Relaxed structures from a DFT study of N on O's site next to Si on Hf's site in HfO2 (P21/c)

They can include metastable forms and reference structures, such as a clean host or a free molecule. Learned potentials proposed many of the starting structures, and made any amorphous part.

A periodic cell (Hf47NO95Si, charge +3), relaxed in r2SCAN:
144
Lattice="-4.2421 10.3633 -5.2226 4.2421 10.3633 5.2226 11.0983 -5.1817 -5.2226" pbc="T T T"
Hf 7.679 7.637 -8.972
O 6.428 6.448 -7.83
O 6.614 3.884 -7.713
O 6.63 9.128 -7.735
O 8.453 1.779 -6.997
O 3.407 6.873 -7.045
N 9.222 8.299 -7.045
Hf 5.039 2.765 -6.762
Hf 0 8.02 -6.727
Hf 5.074 7.997 -6.729
Hf 7.203 10.628 -6.363
Hf 7.293 0.218 -6.325
Hf 2.197 5.394 -6.322
Hf 2.194 10.581 -6.313
Hf 7.194 5.255 -6.217
O 8.89 9.364 -6.18
O 9.031 -0.832 -6.058
O 9.05 4.446 -6.134
O 3.912 4.283 -6.01
O -1.204 9.531 -5.973
O 3.913 9.498 -6.04
O 10.848 11.67 -5.352
O 10.843 -3.825 -5.296
O 5.729 1.352 -5.334
O 10.86 1.355 -5.342
O 0.627 6.521 -5.337
O 5.703 6.508 -5.307
O 0.626 11.706 -5.294
O 5.711 11.719 -5.344
O 6.228 3.864 -5.09
O 1.114 9.047 -5.111
O 6.212 9.038 -5.119
O 8.119 6.184 -4.584
O 8.074 11.192 -4.507
O 8.024 0.872 -4.409
O 2.926 6.062 -4.424
O 2.941 11.225 -4.413
O -2.164 11.331 -4.299
Hf 9.73 -0.191 -4.151
Hf 9.758 4.992 -4.169
Hf 9.779 10.131 -4.17
Hf 4.609 4.977 -4.1
Hf 4.653 10.137 -4.121
Hf -0.473 10.183 -4.116
Hf 9.767 15.309 -4.128
Hf 6.855 2.366 -3.672
Hf 11.987 2.395 -3.706
Hf 12.03 7.546 -3.677
Hf 1.757 7.567 -3.711
Hf 6.872 7.575 -3.716
Hf 1.822 12.748 -3.727
Hf 6.869 12.715 -3.728
Hf 11.981 12.733 -3.694
O 8.565 3.535 -3.453
O 8.623 -1.757 -3.441
O 3.443 3.494 -3.354
O -1.633 8.635 -3.441
O 3.475 8.646 -3.409
O 8.586 8.676 -3.431
O 3.489 13.845 -3.411
O 8.584 13.797 -3.444
O -1.79 14.005 -3.179
O 10.43 6.437 -2.782
O 5.29 1.257 -2.705
O 10.383 1.285 -2.743
O 5.311 6.44 -2.713
O 0.178 6.478 -2.724
O 5.292 11.613 -2.726
O 10.4 11.574 -2.748
O 5.311 16.812 -2.724
O 10.929 9.101 -2.558
O 0.15 11.786 -2.626
O 5.819 -1.255 -2.506
O 0.675 3.95 -2.494
O 5.773 3.924 -2.474
O 10.906 3.933 -2.513
O 5.799 9.095 -2.498
O 0.676 9.172 -2.518
O 5.812 14.277 -2.509
O 0.666 14.188 -2.41
O 7.655 6.862 -1.867
O 7.615 12.032 -1.859
O 2.497 1.705 -1.783
O 7.617 1.738 -1.81
O 12.719 1.707 -1.826
O 2.521 6.877 -1.82
O 12.727 6.915 -1.792
O 2.498 12.096 -1.788
O 2.521 17.302 -1.777
Hf 9.341 7.995 -1.552
Hf -0.896 2.824 -1.53
Hf 4.206 2.803 -1.491
Hf 9.327 2.846 -1.535
Hf -0.903 8.005 -1.548
Hf 4.243 7.967 -1.528
Hf 4.248 13.171 -1.513
Si -0.163 13.034 -1.416
Hf 1.314 0.22 -1.059
Hf 1.323 5.421 -1.084
Hf 6.454 5.405 -1.089
Hf 11.559 5.391 -1.093
Hf 1.41 10.523 -1.075
Hf 6.432 10.563 -1.081
Hf 1.375 15.8 -1.08
O 8.152 4.315 -0.797
O 13.288 4.312 -0.792
O 3.08 9.469 -0.789
O 8.148 9.463 -0.795
O 3.058 14.682 -0.807
O 2.976 4.221 -0.666
O -0.139 11.808 -0.223
O 4.857 6.498 -0.1
O 10.003 6.519 -0.135
O 4.861 11.686 -0.1
O 0.199 14.132 -0.03
O 0.224 3.864 0.107
O 10.477 3.852 0.099
O 5.376 9.016 0.126
O 10.483 9.038 0.086
O 0.213 9.066 0.097
O 5.366 14.205 0.114
O 0.245 19.394 0.136
O 5.356 3.872 0.159
O 12.316 6.042 0.818
O 2.089 6.081 0.794
O 7.202 6.084 0.798
O 2.058 11.176 0.844
O 7.199 11.262 0.791
O 2.039 16.378 0.83
Hf 3.816 5.032 1.09
Hf 8.92 4.98 1.088
Hf 3.815 10.14 1.12
Hf 8.905 10.151 1.081
Hf 3.809 15.338 1.09
Hf 6.039 7.577 1.537
Hf 11.123 7.557 1.507
Hf 6.001 12.732 1.538
O 2.624 8.627 1.811
O 7.723 8.681 1.843
O 2.626 13.813 1.788
O 4.479 6.414 2.51
O 4.429 11.624 2.526
O 4.925 9.115 2.753
Hf 3.339 7.981 3.702

A periodic cell (Hf47NO95Si, charge +2, net moment 1 μB), relaxed in r2SCAN:
144
Lattice="-4.2421 10.3633 -5.2226 4.2421 10.3633 5.2226 11.0983 -5.1817 -5.2226" pbc="T T T"
Hf 7.636 7.53 -9.047
O 6.374 6.41 -7.844
O 6.62 3.884 -7.712
O 6.724 9.081 -7.727
O 8.471 1.763 -6.993
O 3.412 6.89 -7.031
Hf 5.043 2.774 -6.743
Hf 0.01 8.002 -6.749
Hf 5.103 8 -6.725
Hf 7.314 0.227 -6.289
Hf 2.205 5.4 -6.315
Hf 2.202 10.588 -6.323
Hf 7.351 10.559 -6.32
Hf 7.188 5.262 -6.225
O 9.034 4.441 -6.126
O -1.188 9.51 -6.069
O 9.039 -0.84 -6.036
O 3.928 4.311 -6.015
O 9.185 9.417 -5.984
O 3.936 9.495 -6.039
O 10.841 6.859 -5.531
O 0.641 11.706 -5.376
O 5.774 11.683 -5.362
O 10.797 -3.858 -5.341
O 5.74 1.356 -5.315
O 10.875 1.373 -5.326
O 0.632 6.524 -5.334
O 5.701 6.513 -5.299
O 10.859 11.727 -5.313
O 6.235 3.87 -5.086
O 1.129 9.04 -5.115
O 6.259 9.03 -5.118
O 8.108 6.198 -4.59
O 8.057 0.873 -4.391
O 2.919 6.042 -4.399
O -2.209 11.214 -4.419
O 8.064 11.219 -4.442
O 2.978 11.265 -4.449
Hf 9.731 4.995 -4.159
Hf -0.456 10.135 -4.155
Hf 9.773 -0.201 -4.132
Hf 4.609 4.982 -4.089
Hf 4.666 10.146 -4.14
Hf 9.757 15.288 -4.134
Hf 9.764 10.185 -4.047
Hf 6.863 2.362 -3.669
Hf 11.978 2.396 -3.697
Hf 1.749 7.569 -3.691
Hf 6.869 7.572 -3.688
Hf 12.008 7.579 -3.684
Hf 1.773 12.692 -3.692
Hf 6.856 12.726 -3.718
Hf 11.99 12.751 -3.684
O -1.686 13.723 -3.48
O 8.658 -1.759 -3.429
O 3.469 3.457 -3.398
O 8.573 3.534 -3.441
O -1.629 8.632 -3.432
O 3.483 8.644 -3.425
O 8.576 8.68 -3.38
O 8.58 13.797 -3.426
O 3.45 13.878 -3.377
O 10.424 6.437 -2.79
O 0.355 11.472 -2.842
O 10.432 1.246 -2.717
O 5.306 1.255 -2.722
O 0.179 6.437 -2.71
O 5.303 6.442 -2.697
O 5.294 11.623 -2.737
O 10.417 11.623 -2.689
O 5.325 16.809 -2.728
O 5.825 -1.256 -2.502
O 0.688 3.932 -2.502
O 5.779 3.918 -2.459
O 10.908 3.914 -2.497
O 0.687 9.041 -2.483
O 5.794 9.105 -2.499
O 10.906 9.109 -2.466
O 5.81 14.287 -2.506
N -1.766 12.88 -2.397
O 0.451 14.219 -2.267
O 7.654 6.84 -1.855
O 2.478 1.732 -1.794
O 7.64 1.721 -1.828
O 12.76 1.687 -1.82
O 2.512 6.892 -1.793
O 12.72 6.909 -1.802
O 2.529 12.105 -1.795
O 7.608 12.052 -1.825
O 2.526 17.296 -1.8
Hf -0.902 2.821 -1.544
Hf 4.2 2.805 -1.498
Hf 9.35 2.812 -1.518
Hf -0.892 8.005 -1.53
Hf 4.208 8.001 -1.522
Hf 9.333 7.994 -1.515
Hf 4.23 13.19 -1.521
Hf 1.306 10.617 -1.152
Hf 1.326 0.199 -1.104
Hf 1.329 5.406 -1.088
Hf 6.443 5.396 -1.069
Hf 11.555 5.393 -1.097
Hf 6.422 10.571 -1.079
Si -0.635 13.516 -1.117
Hf 1.373 15.826 -1.048
O 8.144 4.285 -0.787
O 13.265 4.289 -0.793
O 3.025 9.521 -0.835
O 8.145 9.473 -0.791
O 3.043 14.691 -0.792
O 3.033 4.298 -0.746
O 4.846 6.508 -0.084
O 10.007 6.512 -0.131
O 4.857 11.698 -0.112
O 10.465 3.843 0.109
O 0.23 3.851 0.082
O 5.333 9.031 0.111
O 10.479 9.037 0.124
O 0.185 9.117 0.11
O 5.366 14.215 0.109
O 0.244 19.405 0.12
O 5.342 3.869 0.218
O 0.274 14.309 0.191
O 2.054 6.013 0.847
O 12.315 6.04 0.815
O 7.2 6.089 0.791
O 1.982 11.22 0.792
O 7.18 11.238 0.804
O 2.078 16.429 0.83
Hf 3.812 5.026 1.111
Hf 8.899 4.966 1.093
Hf 8.902 10.148 1.092
Hf 3.748 10.162 1.068
Hf 3.813 15.341 1.094
Hf 6.022 7.584 1.525
Hf 11.135 7.555 1.518
Hf 5.993 12.732 1.523
O 2.604 8.634 1.793
O 7.737 8.65 1.805
O 2.616 13.832 1.804
O 4.48 6.426 2.514
O 4.407 11.62 2.492
O 4.91 9.105 2.718
Hf 3.359 7.989 3.703

A periodic cell (Hf47NO95Si, charge -1), relaxed in r2SCAN:
144
Lattice="-4.2421 10.3633 -5.2226 4.2421 10.3633 5.2226 11.0983 -5.1817 -5.2226" pbc="T T T"
Hf 7.755 7.552 -8.911
O 6.185 6.44 -7.966
O 6.668 9.104 -7.718
N 6.277 3.764 -7.609
O 8.511 1.7 -7.023
O 3.391 6.876 -7.047
O 8.475 6.864 -7.031
Hf -0.023 8.009 -6.761
Hf 5.102 7.991 -6.746
Hf 7.261 0.251 -6.305
Hf 7.217 5.292 -6.307
Hf 2.179 5.414 -6.322
Hf 2.195 10.587 -6.294
Hf 7.317 10.582 -6.327
O 3.971 4.268 -6.083
O 9.012 -0.89 -6.022
O 9.002 4.297 -6.023
O -1.198 9.5 -6.027
O 3.909 9.473 -6.007
O 9.016 9.488 -6.047
O 0.63 6.521 -5.354
O 5.711 11.68 -5.352
O 10.855 -3.838 -5.344
O 10.873 1.34 -5.345
O 5.722 6.523 -5.346
O 10.859 6.515 -5.33
O 0.63 11.702 -5.305
O 10.827 11.722 -5.345
O 5.808 1.278 -5.226
O 1.109 9.024 -5.102
O 6.235 9.033 -5.109
O 6.333 3.989 -4.89
O 2.954 6.038 -4.461
O 8.124 0.919 -4.425
O 8.072 6.082 -4.42
O 2.95 11.229 -4.392
O -2.164 11.25 -4.432
O 8.051 11.266 -4.427
Hf 9.767 -0.213 -4.149
Hf 4.696 4.936 -4.109
Hf 9.749 4.963 -4.144
Hf -0.473 10.127 -4.119
Hf 4.663 10.129 -4.132
Hf 9.773 10.118 -4.125
Hf 9.787 15.366 -4.147
Hf 6.796 12.722 -3.777
Hf 6.849 2.371 -3.723
Hf 11.989 2.384 -3.706
Hf 1.777 7.537 -3.709
Hf 6.884 7.542 -3.712
Hf 11.978 7.551 -3.696
Hf 1.749 12.736 -3.681
Hf 11.879 12.743 -3.615
O 8.586 -1.701 -3.399
O 3.471 3.474 -3.405
O 8.607 3.457 -3.408
O 3.494 8.629 -3.423
O 8.581 8.643 -3.409
O -1.701 8.685 -3.381
O -1.63 13.822 -3.413
O 3.483 13.806 -3.424
O 8.313 14.048 -3.45
O 10.512 11.432 -2.775
O 5.278 1.267 -2.673
O 10.432 1.256 -2.727
O 0.197 6.447 -2.74
O 5.308 6.431 -2.728
O 10.407 6.416 -2.719
O 0.186 11.606 -2.71
O 5.387 11.63 -2.703
O 5.306 16.807 -2.726
O 5.807 -1.24 -2.491
O 0.672 3.934 -2.497
O 10.922 3.917 -2.505
O 10.914 9.011 -2.471
O 0.679 9.096 -2.506
O 5.803 9.131 -2.493
O 0.672 14.285 -2.475
O 5.76 14.296 -2.494
O 5.758 3.914 -2.421
Si 8.903 13.588 -1.95
O 7.842 12.262 -1.86
O 2.495 1.724 -1.81
O 7.614 1.706 -1.804
O 12.74 1.72 -1.818
O 2.524 6.895 -1.819
O 7.599 6.912 -1.79
O 12.756 6.861 -1.84
O 2.51 12.08 -1.798
O 2.506 17.279 -1.812
Hf 9.315 2.811 -1.552
Hf -0.902 2.824 -1.524
Hf 4.215 2.806 -1.492
Hf -0.909 7.991 -1.527
Hf 4.245 8.005 -1.526
Hf 9.34 7.977 -1.514
Hf -0.925 13.148 -1.517
Hf 4.208 13.193 -1.509
Hf 1.325 0.226 -1.09
Hf 1.332 5.403 -1.086
Hf 6.426 5.401 -1.078
Hf 11.552 5.4 -1.102
Hf 1.321 10.573 -1.086
Hf 6.521 10.632 -1.091
Hf 1.308 15.79 -1.072
O 3.044 4.318 -0.788
O 8.136 4.313 -0.808
O 13.249 4.28 -0.791
O 3.054 9.491 -0.817
O 8.192 9.541 -0.839
O 3.035 14.691 -0.813
O 4.868 6.545 -0.105
O 9.968 6.492 -0.114
O 4.893 11.719 -0.13
O 10.431 3.835 0.083
O 0.255 3.851 0.11
O 0.241 9.036 0.103
O 10.465 8.998 0.118
O 5.405 9.077 0.092
O 0.235 14.215 0.122
O 5.353 14.231 0.114
O 0.244 19.423 0.138
O 5.349 3.857 0.152
O 12.316 6.122 0.747
O 7.171 6.047 0.823
O 2.075 6.059 0.81
O 2.082 11.234 0.79
O 7.201 11.269 0.781
O 2.055 16.441 0.801
Hf 3.788 4.97 1.111
Hf 8.884 4.968 1.084
Hf 3.8 10.159 1.074
Hf 8.95 10.205 1.08
Hf 3.752 15.353 1.088
Hf 6.018 7.581 1.522
Hf 11.121 7.56 1.516
Hf 6.002 12.76 1.524
O 2.621 8.652 1.792
O 7.737 8.652 1.787
O 2.605 13.827 1.796
O 4.439 6.447 2.501
O 4.438 11.623 2.483
O 4.929 9.112 2.723
Hf 3.351 7.998 3.699
